Relaxed point defects in In4GeS4 (Pa-3)

Each is one defect in a periodic cell, named by the atoms that it adds and removes. Nearby atoms may have rearranged, and its site needn't be the most stable one. Unless it was free, the lattice is the bulk crystal's, which may come from another functional.

P in place of one S atom (Ge8In32PS31, charge +1), loosely relaxed in r2SCAN:
72
Lattice="12.3045 0 0 0 12.3045 0 0 0 12.3045" pbc="T T T"
In 6.851 8.921 0.308
In 11.628 2.783 0.433
In 9.025 5.721 0.684
In 9.534 11.878 0.676
S 9.245 8.244 0.842
S 9.236 2.097 0.925
S 7.113 11.341 0.859
S 11.458 5.209 0.958
Ge 4.883 7.457 1.238
Ge 1.316 1.318 1.321
S 0.933 9.233 2.096
S 5.294 3.232 2.239
In 2.845 2.845 2.843
In 3.388 8.986 2.758
In 0.433 11.624 2.779
In 5.881 5.653 2.893
S 4.061 11.446 3.041
S 8.38 5.241 3.092
S 10.207 11.363 3.065
S 2.245 5.295 3.237
In 9.531 8.915 3.291
In 6.578 11.621 3.285
In 8.994 2.757 3.383
In 12.001 5.436 3.389
S 7.053 9.194 3.952
S 11.452 3.05 4.051
Ge 11.072 7.447 4.811
Ge 7.466 1.238 4.878
S 3.103 8.377 5.245
S 0.962 11.462 5.206
S 3.236 2.245 5.293
In 3.396 12 5.425
P 5.486 5.483 5.487
In 2.894 5.881 5.661
In 0.694 9.027 5.723
In 5.662 2.892 5.883
In 6.686 9.502 6.429
In 11.614 3.287 6.57
In 9.503 6.434 6.683
S 6.775 6.77 6.767
In 8.923 0.305 6.85
S 9.108 10.042 7.013
S 11.346 0.858 7.101
S 9.187 3.958 7.053
Ge 4.807 11.068 7.44
Ge 1.241 4.868 7.457
S 0.845 9.232 8.249
S 5.254 3.088 8.383
In 0.311 6.837 8.922
In 3.293 9.529 8.919
In 5.72 0.68 9.031
In 2.768 3.385 8.987
S 10.051 7.009 9.104
S 8.243 0.841 9.243
S 2.103 0.932 9.237
S 3.962 7.053 9.19
In 11.884 0.683 9.526
In 8.922 3.29 9.531
In 6.441 6.686 9.495
In 9.484 9.475 9.478
S 7.021 9.104 10.049
S 11.371 3.07 10.208
Ge 11.012 10.996 10.995
Ge 7.443 4.807 11.066
S 0.871 7.097 11.34
S 3.049 4.054 11.445
S 3.075 10.205 11.369
S 5.205 0.954 11.465
In 2.78 0.43 11.63
In 3.298 6.57 11.616
In 0.69 9.52 11.877
In 5.434 3.385 11.996

P in place of one S atom (Ge8In32PS31, atomic moments summing to 0.6 μB), loosely relaxed in r2SCAN:
72
Lattice="12.3045 0 0 0 12.3045 0 0 0 12.3045" pbc="T T T"
In 11.589 2.775 0.44
In 6.876 8.929 0.378
In 8.976 5.71 0.698
In 9.539 11.866 0.72
S 9.21 2.079 0.944
S 11.412 5.207 0.95
S 9.262 8.234 0.898
S 7.112 11.354 0.911
Ge 4.912 7.413 1.228
Ge 1.278 1.278 1.281
S 5.241 3.131 2.14
S 0.951 9.205 2.077
In 3.405 8.929 2.747
In 2.798 2.796 2.799
In 5.797 5.533 2.843
In 0.443 11.585 2.774
S 4.073 11.387 3.026
S 2.143 5.241 3.134
S 8.323 5.214 3.084
S 10.223 11.342 3.096
In 6.59 11.578 3.345
In 8.931 2.747 3.399
In 11.92 5.413 3.388
In 9.539 8.892 3.352
S 7.082 9.183 4.027
S 11.389 3.032 4.063
Ge 7.419 1.227 4.907
Ge 11.056 7.406 4.877
S 3.131 2.141 5.241
S 3.095 8.316 5.214
S 0.953 11.411 5.207
P 5.314 5.311 5.312
In 3.394 11.917 5.408
In 2.842 5.794 5.537
In 0.708 8.973 5.709
In 5.536 2.841 5.794
In 6.826 9.492 6.538
In 11.575 3.345 6.582
In 9.497 6.539 6.819
In 8.932 0.378 6.873
S 6.985 6.981 6.981
S 11.36 0.91 7.102
S 9.179 4.03 7.081
S 9.222 10.146 7.068
Ge 1.231 4.897 7.415
Ge 4.878 11.052 7.401
S 0.903 9.252 8.236
S 5.223 3.081 8.32
In 2.757 3.399 8.93
In 0.382 6.866 8.928
In 3.355 9.541 8.895
In 5.713 0.696 8.977
S 2.088 0.947 9.209
S 4.034 7.083 9.181
S 10.152 7.065 9.213
S 8.235 0.898 9.26
In 11.873 0.725 9.533
In 8.898 3.352 9.539
In 6.545 6.821 9.493
In 9.534 9.524 9.526
S 7.074 9.214 10.148
S 11.349 3.101 10.222
Ge 11.049 11.039 11.036
Ge 7.404 4.875 11.052
S 3.105 10.222 11.348
S 5.206 0.948 11.415
S 3.033 4.068 11.388
S 0.921 7.099 11.352
In 2.776 0.438 11.59
In 3.353 6.584 11.577
In 5.414 3.388 11.919
In 0.73 9.529 11.864

P in place of one S atom (Ge8In32PS31, charge +3), loosely relaxed in r2SCAN:
72
Lattice="12.3045 0 0 0 12.3045 0 0 0 12.3045" pbc="T T T"
In 11.532 2.942 0.25
In 6.833 8.957 0.465
In 9.414 11.872 0.629
In 8.91 5.744 0.703
S 9.243 2.088 0.929
S 9.226 8.264 0.925
S 11.351 5.299 0.953
S 6.983 11.397 0.98
Ge 1.317 1.62 1.064
Ge 4.95 7.291 1.247
S 5.288 2.967 2.101
In 2.851 2.887 2.742
In 5.794 5.336 2.779
P 1.841 10.417 2.778
In 12.228 0.283 2.864
S 3.799 11.29 2.873
In 3.431 8.422 3.026
S 8.301 5.229 3.12
S 2.114 5.313 3.138
S 10.043 11.299 3.069
In 8.889 2.776 3.371
In 11.894 5.314 3.376
In 9.515 8.723 3.395
In 7.19 11.559 3.44
S 11.393 2.891 4.032
S 7.068 9.138 4.051
S 1.092 11.025 4.73
Ge 11.021 7.246 4.941
Ge 7.445 1.309 5.001
S 2.996 2.069 5.169
S 5.239 5.167 5.209
In 3.523 11.912 5.365
S 3.168 8.17 5.51
In 2.82 5.633 5.57
In 5.384 2.76 5.757
In 0.703 8.702 5.863
In 11.578 3.268 6.589
In 6.884 9.458 6.576
In 8.996 0.375 6.909
In 9.47 6.486 6.927
S 11.474 0.789 6.962
S 9.18 3.97 7.028
S 9.265 10.152 7.036
S 7.056 7.041 7.124
Ge 4.949 11.034 7.404
Ge 1.223 4.802 7.46
S 5.206 3.095 8.255
S 0.937 9.221 8.354
In 5.751 0.723 8.923
In 3.463 9.5 8.914
In 2.761 3.338 8.974
In 0.377 6.756 9.014
S 2.081 0.892 9.195
S 4.016 7.049 9.242
S 8.268 0.903 9.269
S 10.172 7.062 9.283
In 11.867 0.763 9.439
In 8.843 3.378 9.495
In 9.436 9.509 9.491
In 6.536 6.855 9.562
S 11.33 3.161 10.065
S 7.008 9.256 10.234
Ge 10.899 11.135 10.917
Ge 7.38 4.879 11.057
In 0.656 9.605 11.237
S 5.219 0.919 11.346
S 3.007 4.034 11.42
S 0.891 7.15 11.449
S 3.071 10.192 11.398
In 2.805 0.393 11.562
In 3.318 6.565 11.621
In 5.413 3.351 11.88

P in place of one S atom (Ge8In32PS31, charge +2, atomic moments summing to 0.5 μB), loosely relaxed in r2SCAN:
72
Lattice="12.3045 0 0 0 12.3045 0 0 0 12.3045" pbc="T T T"
In 11.482 2.884 0.389
In 6.944 8.929 0.406
In 8.918 5.735 0.732
In 9.479 11.922 0.73
S 9.145 2.122 0.946
S 11.363 5.292 0.937
S 9.325 8.25 0.879
S 7.08 11.362 0.923
Ge 1.165 1.502 1.323
Ge 5.031 7.333 1.256
P 1.681 9.732 1.59
S 5.215 2.996 2.128
In 0.384 11.755 2.725
In 2.773 2.87 2.827
In 5.771 5.354 2.815
In 3.769 8.862 2.971
S 8.278 5.232 3.134
S 2.107 5.313 3.099
S 10.237 11.314 3.056
S 4.155 11.377 3.098
In 9.525 8.859 3.341
In 8.926 2.781 3.413
In 11.882 5.389 3.372
In 6.66 11.626 3.37
S 11.386 3.019 4.049
S 7.084 9.195 3.999
Ge 7.436 1.272 4.934
Ge 11.002 7.35 4.875
S 0.97 11.297 5.107
S 5.22 5.188 5.246
S 3.024 2.123 5.254
S 3.085 8.203 5.402
In 3.382 11.926 5.42
In 2.785 5.634 5.51
In 0.607 8.917 5.73
In 5.432 2.757 5.772
In 6.942 9.54 6.504
In 11.538 3.34 6.563
In 8.941 0.426 6.904
In 9.486 6.548 6.872
S 11.391 0.901 7.039
S 9.307 10.207 7.018
S 9.157 4.038 7.076
S 7.072 7.112 7.075
Ge 4.965 11.072 7.346
Ge 1.228 4.792 7.442
In 3.475 9.08 8.087
S 5.2 3.028 8.297
S 0.958 9.178 8.264
In 0.377 6.767 8.94
In 5.685 0.66 9.029
In 2.761 3.336 8.979
S 4.059 6.899 9.159
S 10.181 7.107 9.249
S 2.08 0.862 9.297
S 8.21 0.903 9.286
In 11.866 0.801 9.469
In 8.863 3.372 9.533
In 6.59 6.825 9.509
In 9.412 9.539 9.462
S 11.332 3.161 10.184
S 6.999 9.234 10.185
Ge 10.816 11.197 10.905
Ge 7.384 4.872 11.079
S 5.126 0.889 11.441
S 3.022 4.085 11.417
S 0.941 7.129 11.367
In 0.386 9.518 11.462
In 3.382 6.62 11.61
In 2.67 0.609 11.729
In 5.401 3.349 11.912
S 2.801 10.267 12.204

P in place of one S atom (Ge16In64PS63, charge -1), relaxed in r2SCAN:
144
Lattice="12.3045 12.3045 0 12.3045 0 -12.3045 0 12.3045 -12.3045" pbc="T T T"
Ge 13.565 13.563 -23.349
In 12.755 11.57 -21.831
In 15.078 15.079 -21.837
In 17.998 17.722 -21.699
S 10.233 11.354 -21.487
S 20.579 17.496 -21.516
In 21.855 21.205 -21.217
S 11.349 15.34 -20.533
S 19.41 21.495 -20.526
Ge 23.373 19.7 -19.705
S 13.255 11.353 -19.396
S 15.341 14.373 -19.4
S 15.401 20.579 -19.42
P 17.663 17.66 -19.256
In 15.693 11.883 -19.199
In 15.22 17.997 -19.194
In 13.051 8.924 -18.899
In 17.718 15.217 -18.916
In 11.578 15.702 -18.011
In 19.214 21.874 -18.012
In 8.936 12.765 -17.719
In 21.868 18.902 -17.701
S 9.29 10.25 -17.503
S 11.367 13.263 -17.513
S 21.493 16.389 -17.503
S 19.467 19.472 -17.441
Ge 13.562 17.253 -17.271
Ge 17.214 11.062 -17.213
Ge 17.208 23.378 -17.214
S 13.259 9.265 -16.378
S 17.493 15.4 -16.334
In 12.762 6.889 -15.671
In 15.711 9.549 -15.707
In 18.007 13.044 -15.675
In 5.71 13.056 -15.684
In 15.041 15.726 -15.73
In 12.743 19.186 -15.695
In 15.698 21.855 -15.71
S 14.379 13.261 -15.423
S 16.387 19.411 -15.417
S 10.248 7.106 -15.319
S 20.535 13.248 -15.333
S 8.231 13.262 -15.342
S 10.221 19.404 -15.335
In 9.555 9.556 -15.054
In 11.867 13.049 -15.078
In 8.903 15.714 -15.058
In 21.202 15.698 -15.059
In 18.901 19.215 -15.04
S 11.352 3.124 -14.376
S 7.106 9.292 -14.361
S 19.404 9.275 -14.391
S 11.35 15.423 -14.379
Ge 11.062 11.067 -13.546
Ge 7.394 17.215 -13.545
Ge 19.696 17.206 -13.538
S 15.336 4.078 -13.259
S 3.12 10.233 -13.256
S 15.418 10.226 -13.26
S 5.21 13.254 -13.254
S 15.319 16.381 -13.254
S 13.247 19.409 -13.257
S 13.26 7.098 -13.242
S 17.509 13.237 -13.228
In 15.699 6.6 -13.03
In 15.073 12.745 -13.05
In 2.776 12.755 -13.04
In 15.677 18.895 -13.047
In 17.697 15.679 -12.762
In 13.047 21.84 -12.751
In 13.044 9.532 -12.741
In 5.41 15.692 -12.724
In 11.572 2.777 -11.855
In 19.189 8.917 -11.868
In 11.561 15.075 -11.861
In 6.89 8.939 -11.847
In 8.925 5.709 -11.558
In 9.533 11.87 -11.56
In 21.841 11.861 -11.561
In 8.936 18.009 -11.568
S 11.355 5.211 -11.355
S 9.266 8.229 -11.351
S 19.41 11.356 -11.361
S 21.494 14.381 -11.356
S 11.383 17.512 -11.37
S 9.277 20.536 -11.363
S 7.099 11.37 -11.349
S 9.188 14.382 -11.347
Ge 17.254 7.343 -11.05
Ge 4.902 7.4 -11.064
Ge 13.547 13.545 -11.06
S 13.261 9.186 -10.23
S 5.211 15.341 -10.234
S 17.503 15.342 -10.231
S 13.252 21.492 -10.231
In 15.727 8.879 -9.567
In 15.056 15.057 -9.552
In 5.708 5.414 -9.538
In 3.397 8.907 -9.548
In 12.747 11.558 -9.531
S 14.374 5.212 -9.268
S 4.076 11.348 -9.273
S 16.38 11.355 -9.289
S 14.377 17.505 -9.267
S 8.222 5.208 -9.18
S 10.228 11.347 -9.186
In 8.907 2.759 -8.907
In 11.885 5.413 -8.918
In 9.549 8.9 -8.898
In 6.599 11.577 -8.909
In 18.894 11.561 -8.931
In 8.88 15.044 -8.881
In 11.847 17.702 -8.929
S 7.099 9.182 -8.23
S 11.355 15.324 -8.229
Ge 7.399 1.243 -7.404
Ge 11.062 7.394 -7.392
Ge 7.339 13.561 -7.358
S 5.204 5.204 -7.104
S 3.126 8.222 -7.099
S 13.24 11.38 -7.095
S 15.342 14.379 -7.104
In 2.77 5.707 -6.892
In 15.682 11.849 -6.91
In 5.413 2.77 -6.598
In 13.044 8.932 -6.601
In 6.892 9.528 -5.71
In 11.561 15.68 -5.715
In 9.528 6.595 -5.411
In 8.913 12.743 -5.421
S 9.183 4.075 -5.205
S 7.091 7.092 -5.209
S 9.272 10.221 -5.206
S 11.352 13.25 -5.203
Ge 1.242 4.903 -4.907
S 5.207 3.13 -4.083
S 13.248 9.274 -4.073
In 2.758 3.401 -3.397
S 4.074 7.099 -3.119
S 14.38 13.257 -3.118
In 6.594 6.893 -2.773
In 9.549 9.549 -2.756
In 11.86 13.052 -2.772
Ge 11.059 11.062 -1.248

N in place of one S atom (Ge8In32NS31, charge -1), loosely relaxed in r2SCAN:
72
Lattice="12.3045 0 0 0 12.3045 0 0 0 12.3045" pbc="T T T"
In 11.568 2.778 0.457
In 6.87 8.9 0.456
In 9.526 11.865 0.731
In 8.88 5.703 0.788
S 7.095 11.349 0.939
S 9.191 2.076 0.962
S 11.328 5.209 0.956
S 9.264 8.223 0.953
Ge 1.26 1.26 1.262
Ge 4.945 7.313 1.327
S 5.211 3.044 2.081
S 0.97 9.185 2.078
In 2.775 2.773 2.772
In 3.433 8.903 2.754
In 0.457 11.564 2.776
S 2.083 5.21 3.042
S 4.072 11.367 3.018
In 5.643 5.406 3.073
S 10.236 11.352 3.103
S 8.214 5.205 3.17
In 8.909 2.755 3.425
In 11.896 5.403 3.386
In 9.562 8.906 3.397
In 6.585 11.624 3.38
S 11.37 3.022 4.066
S 7.11 9.231 4.061
Ge 7.323 1.326 4.938
Ge 11.072 7.389 4.904
N 5.056 5.046 5.049
S 3.045 2.082 5.207
S 3.181 8.208 5.206
S 0.961 11.323 5.207
In 3.078 5.635 5.402
In 3.391 11.896 5.399
In 5.411 3.069 5.637
In 0.799 8.873 5.703
In 11.628 3.381 6.582
In 6.858 9.492 6.58
In 8.903 0.455 6.87
In 9.495 6.58 6.857
S 7.025 7.023 7.023
S 11.354 0.939 7.088
S 9.232 4.062 7.108
S 9.23 10.222 7.102
Ge 1.334 4.937 7.312
Ge 4.903 11.068 7.388
S 5.212 3.168 8.21
S 0.959 9.257 8.226
In 5.705 0.788 8.88
In 2.761 3.426 8.901
In 0.462 6.864 8.898
In 3.401 9.561 8.911
S 2.082 0.965 9.189
S 4.063 7.109 9.232
S 10.229 7.097 9.228
S 8.225 0.952 9.264
In 11.87 0.738 9.521
In 6.581 6.854 9.49
In 9.546 9.539 9.543
In 8.911 3.396 9.559
S 11.358 3.109 10.238
S 7.103 9.224 10.224
Ge 11.062 11.052 11.05
Ge 7.391 4.902 11.066
S 5.208 0.957 11.329
S 0.946 7.086 11.348
S 3.027 4.066 11.365
S 3.109 10.235 11.359
In 2.778 0.455 11.568
In 3.385 6.579 11.627
In 5.407 3.385 11.895
In 0.739 9.517 11.866

N in place of one S atom (Ge8In32NS31, charge +1), loosely relaxed in r2SCAN:
72
Lattice="12.3045 0 0 0 12.3045 0 0 0 12.3045" pbc="T T T"
In 6.9 8.988 0.361
In 11.562 2.787 0.463
In 9.521 11.899 0.72
In 8.915 5.735 0.767
S 9.17 2.11 0.939
S 11.331 5.228 0.922
S 9.247 8.247 0.936
S 7.084 11.399 0.938
Ge 4.889 7.55 1.24
Ge 1.222 1.218 1.284
S 0.926 9.165 2.088
In 3.374 9.015 2.767
In 0.398 11.534 2.797
S 1.931 5.208 2.932
In 2.519 2.731 2.961
S 4.92 3.568 2.984
In 5.936 6 3.093
S 4.057 11.445 3.092
S 10.184 11.38 3.115
S 8.315 5.233 3.184
In 8.898 2.713 3.409
In 11.774 5.435 3.377
In 9.569 8.926 3.387
In 6.578 11.56 3.382
S 11.354 3.018 4.035
S 7.083 9.147 4.03
N 4.912 4.574 4.459
Ge 7.388 1.23 4.949
Ge 11.062 7.418 4.913
In 2.972 5.529 5.179
S 3.247 8.094 5.16
S 0.956 11.258 5.214
S 2.946 2.092 5.445
In 3.348 11.897 5.49
In 5.417 2.834 5.725
In 0.85 8.813 5.716
In 11.641 3.362 6.547
In 6.872 9.47 6.557
In 9.499 6.569 6.843
In 8.959 0.416 6.9
S 7.001 6.981 6.953
S 11.398 0.924 7.084
S 9.249 4.047 7.059
S 9.246 10.189 7.069
Ge 1.344 4.939 7.264
Ge 4.912 11.013 7.411
S 0.99 9.261 8.223
S 5.182 3.127 8.326
In 5.76 0.67 8.949
In 2.643 3.37 8.889
In 0.479 6.877 8.872
In 3.414 9.536 8.962
S 2.116 0.913 9.239
S 10.243 7.085 9.206
S 8.268 0.973 9.275
S 4.09 7.088 9.253
In 6.609 6.921 9.436
In 11.897 0.708 9.524
In 9.024 3.416 9.511
In 9.598 9.537 9.516
S 7.128 9.29 10.148
S 11.438 3.1 10.23
Ge 7.54 5.005 10.963
In 5.464 3.478 11.142
Ge 11.07 11.049 11.061
S 0.947 7.084 11.329
S 5.257 1.026 11.408
S 3.052 4.051 11.373
S 3.139 10.238 11.405
In 2.82 0.462 11.629
In 3.362 6.557 11.629
In 0.75 9.517 11.872

N in place of one S atom (Ge8In32NS31, charge +3, atomic moments summing to 1.3 μB), loosely relaxed in r2SCAN:
72
Lattice="12.3045 0 0 0 12.3045 0 0 0 12.3045" pbc="T T T"
In 11.568 2.796 0.419
In 6.842 8.913 0.376
In 9.47 11.953 0.407
In 8.942 5.618 0.603
S 9.175 8.139 0.948
S 11.373 5.208 0.963
S 7.17 11.317 1.033
Ge 1.454 1.533 1.075
S 9.245 2.061 1.06
Ge 4.912 7.353 1.244
N 0.106 10.17 1.686
S 5.302 2.993 2.106
S 10.962 10.378 2.256
In 1.361 11.79 2.637
In 2.849 2.931 2.761
In 5.735 5.367 2.753
S 2.129 5.342 3.091
S 8.269 5.284 3.087
S 4.025 11.313 3.187
In 4.221 8.78 3.297
In 11.92 5.373 3.396
In 6.618 11.7 3.418
In 8.996 2.796 3.523
In 9.063 7.96 3.453
S 11.443 3.005 4.074
S 6.838 9.184 4.114
Ge 7.425 1.32 5.007
Ge 11.058 7.286 5.014
S 0.887 11.36 5.022
S 3.031 2.139 5.197
S 5.223 5.235 5.194
In 2.786 5.719 5.515
S 3.118 8.252 5.468
In 3.281 11.949 5.619
In 0.677 8.972 5.731
In 5.4 2.822 5.769
In 11.589 3.383 6.595
In 6.76 9.514 6.692
In 8.962 0.405 6.937
S 11.402 0.922 7.006
In 9.491 6.512 6.999
S 9.181 10.183 6.977
S 9.172 4.007 7.07
S 7.055 7.079 7.117
Ge 1.213 4.946 7.47
Ge 4.835 11.084 7.541
S 5.235 3.162 8.273
S 0.854 9.325 8.256
In 2.781 3.47 8.94
In 5.75 0.782 8.96
In 0.384 6.936 9.005
In 3.304 9.574 9.026
S 2.138 0.992 9.104
S 8.267 0.901 9.307
S 3.978 7.135 9.292
S 10.166 7.085 9.348
In 11.939 0.831 9.418
In 9.462 9.526 9.411
In 8.892 3.363 9.521
In 6.503 6.878 9.541
S 11.347 3.146 10.216
S 7.041 9.281 10.19
Ge 10.994 11.123 10.758
Ge 7.35 4.863 10.993
S 5.295 0.924 11.401
S 3.025 4.112 11.408
In 2.862 0.502 11.459
S 0.84 7.218 11.481
S 2.995 10.276 11.494
In 3.25 6.63 11.655
In 0.577 9.669 11.787
In 5.402 3.369 11.89

N in place of one S atom (Ge8In32NS31, atomic moments summing to 0.6 μB), relaxed in r2SCAN:
72
Lattice="12.3045 0 0 0 12.3045 0 0 0 12.3045" pbc="T T T"
In 11.56 2.761 0.445
In 6.874 8.931 0.431
In 8.912 5.7 0.741
In 9.544 11.859 0.721
S 9.253 8.215 0.948
S 7.111 11.358 0.945
S 9.185 2.069 0.955
S 11.345 5.198 0.95
Ge 1.245 1.225 1.237
Ge 4.876 7.425 1.251
N 1.313 9.662 1.827
S 5.192 3.056 2.092
In 3.245 8.985 2.597
In 0.499 11.457 2.706
In 2.746 2.726 2.767
In 5.684 5.442 2.787
S 2.055 5.177 3.036
S 4.072 11.398 3.012
S 8.208 5.205 3.118
S 10.296 11.278 3.068
In 8.892 2.756 3.402
In 11.844 5.382 3.389
In 9.509 8.872 3.401
In 6.577 11.567 3.371
S 11.341 3.019 4.085
S 7.082 9.191 4.077
Ge 7.393 1.238 4.914
Ge 11.053 7.389 4.903
S 3.041 8.248 5.064
S 3.028 2.075 5.218
S 5.187 5.216 5.219
S 0.933 11.344 5.16
In 2.752 5.74 5.399
In 3.369 11.85 5.397
In 5.405 2.778 5.716
In 0.713 8.928 5.745
In 11.569 3.378 6.606
In 6.901 9.534 6.598
In 8.94 0.437 6.894
In 9.529 6.588 6.898
S 11.377 0.937 7.101
S 9.186 4.073 7.106
S 7.096 7.096 7.093
S 9.28 10.222 7.113
Ge 1.24 4.933 7.413
Ge 4.906 11.063 7.39
S 5.217 3.116 8.236
S 0.959 9.265 8.245
In 5.718 0.738 8.932
In 2.763 3.401 8.892
In 3.409 9.552 8.918
In 0.439 6.903 8.99
S 2.098 0.951 9.172
S 4.071 7.097 9.179
S 8.237 0.941 9.272
S 10.224 7.09 9.276
In 11.886 0.724 9.537
In 6.591 6.888 9.526
In 8.904 3.391 9.556
In 9.567 9.547 9.568
S 11.353 3.103 10.231
S 7.107 9.266 10.219
Ge 7.386 4.903 11.06
Ge 11.105 11.034 11.076
S 3.03 4.066 11.348
S 5.224 0.947 11.368
S 0.959 7.13 11.434
S 3.151 10.248 11.358
In 2.788 0.458 11.554
In 3.392 6.576 11.561
In 5.406 3.377 11.877
In 0.789 9.556 12.015

N in place of one S atom (Ge8In32NS31, charge +2, atomic moments summing to 0.6 μB), loosely relaxed in r2SCAN:
72
Lattice="12.3045 0 0 0 12.3045 0 0 0 12.3045" pbc="T T T"
S 2.79 10.39 0.133
In 11.474 2.863 0.404
In 6.897 8.943 0.419
In 8.897 5.708 0.724
In 9.505 11.908 0.734
S 11.347 5.278 0.927
S 9.277 8.22 0.864
S 7.102 11.371 0.936
S 9.142 2.104 0.962
Ge 1.159 1.471 1.349
Ge 4.93 7.403 1.281
N 1.784 9.927 1.406
S 5.198 3.045 2.132
In 0.613 11.507 2.565
In 2.77 2.858 2.846
In 5.72 5.419 2.835
In 3.484 9.032 2.772
S 10.424 11.192 2.957
S 8.235 5.235 3.124
S 2.08 5.296 3.084
S 4.135 11.462 3.066
In 9.515 8.825 3.322
In 8.908 2.786 3.42
In 11.86 5.373 3.371
In 6.644 11.618 3.374
S 7.098 9.201 4.003
S 11.373 3.007 4.055
Ge 7.436 1.259 4.939
Ge 10.979 7.332 4.875
S 0.984 11.274 5.015
S 3.022 2.12 5.272
S 5.195 5.198 5.262
S 3.024 8.237 5.288
In 3.384 11.919 5.418
In 2.76 5.678 5.486
In 0.56 8.919 5.734
In 5.433 2.761 5.77
In 6.972 9.537 6.508
In 11.557 3.334 6.577
In 8.957 0.413 6.904
In 9.487 6.524 6.882
S 11.413 0.883 7.046
S 9.165 4.013 7.083
S 7.077 7.106 7.072
S 9.33 10.195 7.057
Ge 4.979 11.058 7.333
Ge 1.22 4.846 7.449
In 3.448 9.072 8.022
S 0.943 9.206 8.236
S 5.209 3.02 8.295
In 2.767 3.359 8.942
In 5.695 0.648 9.023
In 0.377 6.825 8.975
S 4.047 6.896 9.136
S 2.09 0.883 9.277
S 8.224 0.88 9.29
S 10.178 7.075 9.265
In 11.877 0.749 9.482
In 8.863 3.349 9.538
In 6.578 6.829 9.501
In 9.444 9.51 9.506
S 11.328 3.111 10.2
S 7.01 9.23 10.194
Ge 10.878 11.14 10.962
Ge 7.376 4.867 11.06
S 5.147 0.879 11.441
S 3.022 4.061 11.403
S 0.97 7.174 11.414
In 3.393 6.599 11.592
In 2.688 0.667 11.692
In 0.402 9.519 11.849
In 5.41 3.343 11.913

Rh in place of one Ge atom (Ge7In32RhS32, charge -1), loosely relaxed in r2SCAN:
72
Lattice="12.3045 0 0 0 12.3045 0 0 0 12.3045" pbc="T T T"
In 6.886 8.893 0.399
In 9.099 5.615 0.7
In 11.986 2.281 0.839
In 9.449 11.806 0.765
S 11.482 4.913 0.946
S 6.99 11.34 0.882
S 9.382 2.009 1.001
S 9.252 8.173 0.962
Ge 4.859 7.492 1.269
Rh 1.746 0.762 1.683
S 5.461 3.162 1.995
S 0.754 8.955 2.105
In 2.969 2.869 2.416
In 5.811 5.537 2.747
In 3.205 8.979 2.688
In 0.125 11.394 2.819
S 3.63 11.569 2.788
S 2.135 5.251 2.961
S 8.325 5.222 3.09
S 9.933 11.241 3.199
In 11.904 5.413 3.322
In 6.403 11.644 3.276
In 8.92 2.74 3.376
In 9.355 8.799 3.438
S 6.86 9.232 4.038
S 11.359 3.043 4.119
Ge 7.346 1.262 4.871
Ge 11.017 7.357 4.892
S 2.998 2.164 5.022
S 5.238 5.245 5.16
S 3.075 8.266 5.158
In 2.797 5.723 5.343
S 0.782 11.295 5.287
In 3.182 11.952 5.313
In 5.35 2.797 5.639
In 0.693 8.88 5.762
In 11.597 3.378 6.615
In 6.795 9.562 6.565
In 8.941 0.441 6.844
In 9.524 6.544 6.891
S 9.204 10.219 7.045
S 7.092 7.123 7.065
S 11.375 0.955 7.167
S 9.224 4.037 7.173
Ge 4.799 11.133 7.305
Ge 1.266 4.943 7.366
S 5.186 3.179 8.149
S 0.931 9.275 8.273
In 5.711 0.807 8.813
In 2.753 3.436 8.895
In 0.461 6.897 8.946
In 3.366 9.678 8.978
S 8.235 0.938 9.212
S 10.238 7.105 9.246
S 4.094 7.216 9.211
S 2.131 1.003 9.307
In 6.617 6.911 9.499
In 9.558 9.559 9.501
In 11.905 0.722 9.611
In 9.081 3.329 9.638
S 7.11 9.286 10.198
S 11.465 3.014 10.444
Ge 7.542 4.951 10.992
Ge 11.026 11.025 11.085
S 5.364 1.039 11.259
S 3.168 4.147 11.319
S 0.939 7.102 11.377
S 3.069 10.349 11.421
In 3.384 6.661 11.572
In 2.925 0.719 11.722
In 5.567 3.463 11.773
In 0.723 9.553 11.93

Rh in place of one Ge atom (Ge7In32RhS32, charge +1), relaxed in r2SCAN:
72
Lattice="12.3045 0 0 0 12.3045 0 0 0 12.3045" pbc="T T T"
In 11.552 2.81 0.415
In 6.898 8.916 0.421
In 8.932 5.713 0.727
In 9.524 11.845 0.718
S 9.214 2.062 0.934
S 11.383 5.232 0.93
S 9.278 8.231 0.941
S 7.095 11.353 0.926
Ge 4.92 7.382 1.237
Rh 1.257 1.265 1.265
S 5.22 3.016 2.061
S 0.952 9.2 2.057
In 3.407 8.909 2.73
In 2.801 2.785 2.778
In 5.732 5.406 2.773
In 0.444 11.542 2.804
S 2.085 5.207 3.012
S 4.026 11.388 3
S 8.25 5.176 3.102
S 10.232 11.374 3.099
In 8.924 2.728 3.39
In 11.864 5.412 3.373
In 9.547 8.907 3.392
In 6.568 11.593 3.35
S 11.4 2.999 4.014
S 7.093 9.217 4.053
Ge 7.397 1.241 4.908
Ge 11.056 7.397 4.907
S 3.024 2.07 5.201
S 5.219 5.201 5.2
S 3.121 8.23 5.179
S 0.951 11.367 5.227
In 2.791 5.712 5.406
In 3.391 11.851 5.414
In 5.416 2.774 5.719
In 0.746 8.916 5.708
In 11.591 3.351 6.556
In 6.898 9.521 6.576
In 8.918 0.421 6.894
In 9.517 6.575 6.88
S 11.359 0.925 7.079
S 9.212 4.056 7.079
S 7.084 7.087 7.081
S 9.276 10.21 7.091
Ge 1.243 4.908 7.378
Ge 4.917 11.048 7.401
S 5.177 3.104 8.237
S 0.949 9.273 8.227
In 5.712 0.733 8.928
In 2.729 3.401 8.916
In 0.426 6.893 8.908
In 3.395 9.548 8.913
S 2.066 0.949 9.21
S 4.057 7.092 9.214
S 8.231 0.947 9.272
S 10.214 7.083 9.259
In 11.847 0.72 9.511
In 8.912 3.396 9.534
In 6.579 6.896 9.515
In 9.55 9.532 9.538
S 11.382 3.108 10.209
S 7.101 9.27 10.21
Ge 7.406 4.919 11.039
Ge 11.059 11.055 11.05
S 0.937 7.096 11.342
S 5.227 0.95 11.374
S 2.999 4.023 11.398
S 3.117 10.227 11.383
In 2.802 0.441 11.559
In 3.357 6.565 11.589
In 5.42 3.39 11.843
In 0.734 9.527 11.842
